Relaxed crystal structures

AlN (P63mc), relaxed in r2SCAN:
{"group": "P6_3mc", "cell": {"a": 3.097, "c": 10.034}, "sites": [["Al", "2a", 0, 0, 0], ["Al", "2b", "1/3", "2/3", 0.2511], ["N", "2a", 0, 0, 0.1895], ["N", "2b", "1/3", "2/3", 0.4395]]}

ScAl35N36 (P3m1), relaxed in r2SCAN:
{"group": "P3m1", "cell": {"a": 9.357, "c": 9.974}, "sites": [["Sc", "1a", 0, 0, -0.0054], ["Al", "1b", "1/3", "2/3", -0.0006], ["Al", "1c", "2/3", "1/3", -0.0001], ["Al", "6e", 0.3357, -0.0009, 0.0001], ["Al", "1a", 0, 0, 0.5013], ["Al", "1b", "1/3", "2/3", 0.5002], ["Al", "1c", "2/3", "1/3", 0.5], ["Al", "6e", 0.3346, 0.0005, 0.5], ["N", "1a", 0, 0, 0.2029], ["N", "1b", "1/3", "2/3", 0.1905], ["N", "1c", "2/3", "1/3", 0.1906], ["N", "6e", 0.3331, -0.0002, 0.1914], ["N", "1a", 0, 0, 0.6955], ["N", "1b", "1/3", "2/3", 0.6912], ["N", "1c", "2/3", "1/3", 0.6912], ["N", "6e", 0.3351, 0.001, 0.6898], ["Al", "3d", 0.1117, 0.8883, 0.2536], ["Al", "3d", 0.4443, 0.5557, 0.25], ["Al", "3d", 0.7777, 0.2223, 0.2498], ["Al", "3d", 0.1134, 0.8866, 0.7473], ["Al", "3d", 0.4445, 0.5555, 0.7502], ["Al", "3d", 0.7777, 0.2223, 0.75], ["N", "3d", 0.1116, 0.8884, 0.4441], ["N", "3d", 0.4443, 0.5557, 0.4405], ["N", "3d", 0.7776, 0.2224, 0.4405], ["N", "3d", 0.1202, 0.8798, 0.9357], ["N", "3d", 0.4444, 0.5556, 0.9409], ["N", "3d", 0.778, 0.222, 0.9413]]}

AlN (P42/mnm), relaxed in r2SCAN:
{"group": "P4_2/mnm", "cell": {"a": 5.286, "c": 3.1}, "sites": [["Al", "4f", 0.3232, 0.3232, 0], ["N", "4g", 0.3152, 0.6848, 0]]}
